Relaxed point defects in SnGe3O8 (Cmmm)

Each is one defect in a periodic cell, named by the atoms that it adds and removes. Nearby atoms may have rearranged, and its site needn't be the most stable one. Unless it was free, the lattice is the bulk crystal's, which may come from another functional.

Sn in place of one O atom (Ge24O63Sn9, charge +4), loosely relaxed in r2SCAN:
96
Lattice="6.4078 -6.3135 5.9197 -6.4078 -6.3135 5.9197 6.4078 -6.3135 -5.9197" pbc="T T T"
O 6.415 -7.603 -4.375
O 4.448 -6.351 -3.014
Ge 6.39 -6.338 -2.994
O 3.189 -10.779 -1.557
O 3.196 -8.23 -1.596
O 6.415 -7.599 -1.599
O 3.244 -4.455 -1.615
Ge 6.381 -9.48 -1.528
Ge 3.238 -6.35 -1.522
O 9.818 -10.795 -1.419
Sn 3.222 -9.464 -0.007
O 5.229 -9.47 -0.007
O 7.518 -9.515 -0.006
O 1.175 -9.424 -0.007
Sn 0.026 -6.283 -0.007
O 2.07 -6.301 -0.007
O 4.391 -6.331 -0.007
Sn 6.417 -6.338 -0.007
Sn 3.307 -3.26 -0.007
O 1.24 -2.988 -0.007
O 9.815 -10.795 1.407
Ge 9.504 -12.775 1.533
O 0.055 -11.352 1.488
O 3.191 -10.779 1.543
Ge 6.381 -9.48 1.515
Ge 3.239 -6.35 1.509
O 6.406 -13.912 1.573
Ge 3.352 -12.633 1.644
O 6.362 -11.377 1.551
Ge 0.13 -9.356 1.584
O 3.196 -8.23 1.583
O 6.415 -7.599 1.585
O 0.058 -7.539 1.572
O 0.064 -5.038 1.567
O 3.245 -4.455 1.602
Ge -0.007 -3.194 1.55
O 1.976 -12.64 2.945
Ge 6.451 -12.611 2.941
Ge -3.148 -9.506 2.946
O -1.204 -9.481 2.942
Ge 3.225 -9.522 2.948
O 7.699 -9.523 2.912
O -1.888 -6.323 2.885
O 4.519 -12.637 3.02
O 8.364 -12.603 2.953
O 1.298 -9.501 2.979
O 5.155 -9.489 2.952
O 4.449 -6.352 3.003
Ge 0.044 -6.298 2.963
O 1.957 -6.288 2.953
Ge 6.393 -6.339 2.98
Ge -3.182 -3.208 2.958
O -1.253 -3.179 2.955
O 1.292 -3.21 2.995
Ge 6.541 -15.668 4.322
O 3.231 -14.517 4.284
O 6.465 -13.851 4.333
O 0.011 -11.393 4.315
O 6.472 -11.352 4.339
O 3.228 -10.776 4.341
O 3.157 -8.29 4.324
O 0 -7.598 4.332
Ge -3.055 -6.321 4.261
Ge 3.211 -12.623 4.419
Ge 0.045 -9.504 4.41
Ge 6.401 -9.507 4.358
O -3.185 -8.221 4.359
O 6.417 -7.602 4.364
Ge 3.094 -6.464 4.374
O -0.044 -5.064 4.354
Sn 5.146 -17.639 5.91
O 5.234 -15.661 5.914
Sn 3.042 -15.589 5.914
O 2.05 -12.728 5.913
O 4.391 -12.675 5.912
O -1.114 -9.496 5.913
O 1.205 -9.521 5.913
Sn 3.253 -9.518 5.914
O 5.296 -9.549 5.913
Sn -5.227 -7.067 5.915
O 4.287 -6.711 5.915
O -2.141 -6.332 5.912
Sn -0.047 -6.349 5.913
O 1.986 -6.343 5.913
Ge 3.211 -12.623 7.405
Ge 0.045 -9.505 7.416
O 3.231 -14.517 7.543
O 0.012 -11.393 7.512
O 3.227 -10.777 7.486
O 3.161 -8.289 7.503
O -3.184 -8.221 7.468
O 1.299 -9.498 8.845
O 1.977 -12.642 8.881
Ge -3.147 -9.505 8.88
O -1.203 -9.482 8.885
O 0.059 -11.35 10.337

Sn in place of one O atom (Ge24O63Sn9, charge +6), loosely relaxed in r2SCAN:
96
Lattice="6.4078 -6.3135 5.9197 -6.4078 -6.3135 5.9197 6.4078 -6.3135 -5.9197" pbc="T T T"
O 6.481 -7.616 -4.393
O 5.147 -9.451 -2.952
O 4.471 -6.36 -3.027
O 3.19 -10.726 -1.565
O 3.178 -8.209 -1.605
O 6.457 -7.585 -1.608
O 3.27 -4.423 -1.639
Ge 6.388 -9.463 -1.514
Ge 3.254 -6.353 -1.531
O 9.821 -10.808 -1.416
O 4.191 -12.516 -0.005
O 7.532 -9.535 -0.007
O 1.173 -9.437 -0.007
Sn 3.223 -9.417 -0.006
O 5.23 -9.425 -0.007
Sn 0.039 -6.322 -0.007
O 2.085 -6.251 -0.007
O 4.395 -6.302 -0.007
Sn 6.423 -6.328 -0.007
Sn 3.36 -3.322 -0.007
O 1.233 -3.23 -0.006
O 9.821 -10.811 1.399
Ge 9.514 -12.773 1.517
O 0.105 -11.342 1.515
Ge 6.388 -9.463 1.501
Ge 3.255 -6.352 1.518
O 6.405 -13.901 1.556
O 6.313 -11.369 1.562
O 3.193 -10.726 1.554
Ge 0.13 -9.36 1.592
O 3.179 -8.208 1.592
O 0.094 -7.557 1.577
O 6.457 -7.585 1.595
O 0.014 -5.088 1.575
O 3.27 -4.424 1.625
Ge -0.062 -3.28 1.58
Ge 3.422 -12.524 1.704
O 5.163 -15.751 2.944
Ge 0.014 -12.633 2.93
O 2 -12.586 2.947
Ge 6.482 -12.632 2.932
O 8.382 -12.573 2.947
O 7.694 -9.563 2.921
Ge 9.634 -9.603 2.86
O 5.148 -9.45 2.94
O -1.865 -6.391 2.858
O 1.288 -9.495 2.995
Ge 3.208 -9.489 2.963
O -1.246 -9.44 2.961
O 4.471 -6.361 3.015
Ge 0.073 -6.321 2.973
O 1.973 -6.26 2.958
Ge 3.226 -3.281 3.04
O 1.285 -3.25 2.985
O 4.544 -12.703 3.051
Ge -2.989 -6.21 4.204
Ge 6.538 -15.673 4.313
O 3.176 -14.534 4.265
O 6.504 -13.869 4.328
O -0.012 -11.378 4.319
O 6.424 -11.399 4.332
O 3.279 -10.774 4.335
Ge 6.348 -9.591 4.328
O 3.141 -8.282 4.339
O -0.003 -7.589 4.35
O -0.095 -5.056 4.343
Ge 3.209 -12.626 4.436
Ge 0.046 -9.497 4.413
O 6.483 -7.616 4.382
Ge 3.106 -6.459 4.389
O -3.468 -8.016 4.578
Sn 5.266 -17.722 5.91
O 5.232 -15.718 5.911
Sn 3.064 -15.611 5.911
O 2.052 -12.691 5.913
O 4.394 -12.736 5.913
O 1.195 -9.539 5.913
Sn 3.235 -9.529 5.914
O 5.295 -9.529 5.914
O -1.116 -9.422 5.912
Sn -5.092 -7.52 5.916
O 4.294 -6.714 5.914
Sn -0.04 -6.316 5.912
O 1.986 -6.323 5.913
O -3.462 -8.025 7.258
Ge 3.209 -12.627 7.391
Ge 0.045 -9.496 7.413
O -0.014 -11.378 7.507
O 3.279 -10.775 7.492
O 3.143 -8.281 7.488
O 3.177 -14.537 7.56
O 1.288 -9.494 8.83
Ge 0.016 -12.633 8.897
O 2 -12.586 8.877
Ge 3.207 -9.49 8.863
O 0.107 -11.341 10.308

Sn in place of one O atom (Ge24O63Sn9, charge +3, atomic moments summing to 0.8 μB), loosely relaxed in r2SCAN:
96
Lattice="6.4078 -6.3135 5.9197 -6.4078 -6.3135 5.9197 6.4078 -6.3135 -5.9197" pbc="T T T"
O 6.477 -7.741 -4.571
O 5.227 -9.214 -2.964
Ge 5.766 -7.347 -2.961
O 4.344 -6.298 -2.963
O 3.266 -10.715 -1.604
O 9.63 -10.722 -1.574
O 3.23 -8.182 -1.58
O 3.239 -4.42 -1.584
Ge 3.133 -6.281 -1.484
Ge 6.49 -9.611 -1.425
O 6.47 -7.743 -1.349
O 1.204 -3.294 -0.053
O 2.076 -12.579 -0.014
Sn 6.45 -12.634 0.01
O 10.783 -12.622 0.009
O 5.246 -9.568 0.036
O 7.612 -9.607 0.049
Sn 3.208 -9.47 -0.013
O 1.173 -9.422 -0.034
Sn 0.048 -6.32 -0.012
O 2.048 -6.294 0.026
O 4.378 -6.306 -0.014
Ge 3.383 -12.669 1.417
Ge 0.083 -3.296 1.422
Ge 9.538 -12.595 1.48
O -0.012 -11.255 1.459
Ge 6.432 -9.483 1.526
Ge -0.059 -9.399 1.457
Ge 3.239 -6.296 1.525
O 6.403 -13.887 1.578
O 6.387 -11.377 1.583
O 3.167 -10.746 1.601
O 9.645 -10.734 1.58
O 3.218 -8.197 1.56
O 0.07 -7.576 1.573
O 6.435 -7.587 1.566
O -0.04 -5.09 1.595
O 3.223 -4.41 1.571
O 7.641 -15.762 2.958
Ge 9.502 -15.766 2.957
O 5.143 -15.747 2.958
O 4.472 -12.648 2.96
Ge 6.443 -12.628 2.959
O 8.336 -12.62 2.959
Sn 1.268 -11.755 2.954
O 1.264 -9.594 2.958
Ge -3.202 -9.458 2.958
O 5.186 -9.469 2.958
O 7.669 -9.491 2.958
O -1.242 -9.417 2.957
Ge 3.335 -9.385 2.956
Ge 0.019 -6.353 2.959
O -1.937 -6.349 2.959
O 1.978 -6.304 2.958
O 4.477 -6.326 2.959
Ge 6.423 -6.328 2.958
O 1.249 -3.192 2.959
Ge 3.216 -3.17 2.958
O 3.123 -14.492 4.332
O 6.403 -13.886 4.339
O 6.385 -11.377 4.335
O 3.164 -10.755 4.311
O -3.222 -8.197 4.348
O 0.068 -7.577 4.344
O 6.435 -7.588 4.349
O -0.041 -5.091 4.322
Ge 6.398 -15.768 4.391
Ge 6.432 -9.483 4.391
O 3.217 -8.2 4.354
Ge -3.201 -6.31 4.369
Ge 3.237 -6.297 4.391
Ge 3.398 -12.671 4.505
O -0.01 -11.255 4.455
Ge -0.059 -9.4 4.458
Sn 3.211 -15.782 5.926
O 5.221 -15.71 5.878
O 2.081 -12.58 5.925
O 5.244 -9.564 5.881
Sn -3.196 -9.469 5.91
Sn 3.207 -9.472 5.927
O 1.173 -9.424 5.949
O -1.978 -6.331 5.859
O 2.045 -6.295 5.89
Sn 0.012 -12.583 5.955
O 4.436 -12.645 5.984
O -1.185 -9.396 5.958
Ge -0.01 -9.455 7.445
O 3.185 -14.511 7.488
Ge 3.208 -12.624 7.469
O -0.001 -11.34 7.518
O 3.265 -10.716 7.519
O -3.284 -8.182 7.504
O 3.227 -8.183 7.494
O 1.955 -12.6 8.878
O -0.002 -11.34 10.237
Sn 0.009 -12.584 11.799

Sn in place of one O atom (Ge24O63Sn9, charge +1, atomic moments summing to 0.8 μB), loosely relaxed in r2SCAN:
96
Lattice="6.4078 -6.3135 5.9197 -6.4078 -6.3135 5.9197 6.4078 -6.3135 -5.9197" pbc="T T T"
O 5.169 -9.399 -2.963
O 7.609 -9.399 -2.961
Ge 6.006 -7.081 -2.961
O 4.369 -6.336 -2.962
O 3.221 -10.731 -1.585
O 9.577 -10.729 -1.583
O 3.231 -8.192 -1.571
O 3.222 -4.429 -1.585
Ge 6.399 -9.602 -1.455
Ge 3.161 -6.304 -1.489
O 6.157 -7.785 -1.299
Sn 6.433 -12.637 0.021
O 10.779 -12.553 -0.001
Sn 3.206 -9.458 -0.007
O 7.591 -9.53 0.014
Sn 9.613 -9.483 0.005
O 1.177 -9.386 -0.037
Sn 0.027 -6.323 -0.024
O 2.04 -6.313 0.017
O 4.372 -6.239 -0.003
O 1.183 -3.217 -0.018
Sn 3.205 -3.169 -0.009
O 5.232 -9.673 0.063
O -0.247 -1.47 1.296
O 0.06 -11.235 1.427
Ge 3.343 -12.676 1.462
Ge 9.568 -12.618 1.486
Ge 6.443 -9.489 1.517
Ge -0.047 -9.411 1.455
Ge 3.227 -6.281 1.522
Ge -0.01 -3.288 1.451
O 6.427 -13.897 1.577
O 6.475 -11.375 1.584
O 3.206 -10.651 1.608
O 9.628 -10.743 1.581
O 3.256 -8.152 1.555
O 0.03 -7.58 1.569
O 6.388 -7.594 1.57
O 0.016 -5.102 1.587
O 3.169 -4.415 1.579
O 5.156 -15.774 2.958
O 7.672 -15.766 2.958
O 4.556 -12.636 2.958
Ge 6.463 -12.635 2.958
O 8.362 -12.643 2.958
Sn 1.397 -11.749 2.958
O 1.267 -9.561 2.958
Ge -3.19 -9.468 2.958
O -1.237 -9.453 2.958
O 5.216 -9.481 2.958
O 7.687 -9.46 2.958
Ge 3.369 -9.341 2.957
Ge 0.017 -6.354 2.958
O -1.939 -6.324 2.958
O 1.963 -6.329 2.958
O 4.471 -6.282 2.958
Ge 6.412 -6.326 2.958
Ge 3.208 -3.168 2.958
O 3.181 -14.542 4.335
O 6.426 -13.897 4.339
O 6.474 -11.375 4.332
O 3.204 -10.653 4.307
O -3.182 -8.212 4.345
O 0.03 -7.58 4.347
O 6.388 -7.594 4.345
O 0.016 -5.103 4.33
Ge 6.418 -15.774 4.385
Ge 6.443 -9.489 4.399
O 3.257 -8.153 4.361
Ge -3.215 -6.317 4.375
Ge 3.226 -6.282 4.395
Ge 3.348 -12.677 4.455
O 0.06 -11.234 4.488
Ge -0.048 -9.411 4.461
O -4.358 -6.326 5.849
O 5.224 -15.726 5.873
O 5.231 -9.672 5.853
Sn 3.204 -9.459 5.923
O -1.998 -6.321 5.886
O 2.039 -6.314 5.899
Sn 0.014 -12.594 5.955
O 2.05 -12.641 5.985
O 4.412 -12.634 5.951
O -1.184 -9.412 5.963
O 1.177 -9.387 5.952
O 3.225 -14.525 7.491
Ge 3.192 -12.63 7.461
O 0.01 -11.344 7.516
O 3.221 -10.731 7.5
Ge 0.01 -9.46 7.451
O -3.229 -8.229 7.501
O 3.23 -8.192 7.486
O 1.947 -12.64 8.877
Ge 3.176 -9.469 8.877
O 0.01 -11.344 10.239
Sn 0.014 -12.594 11.799
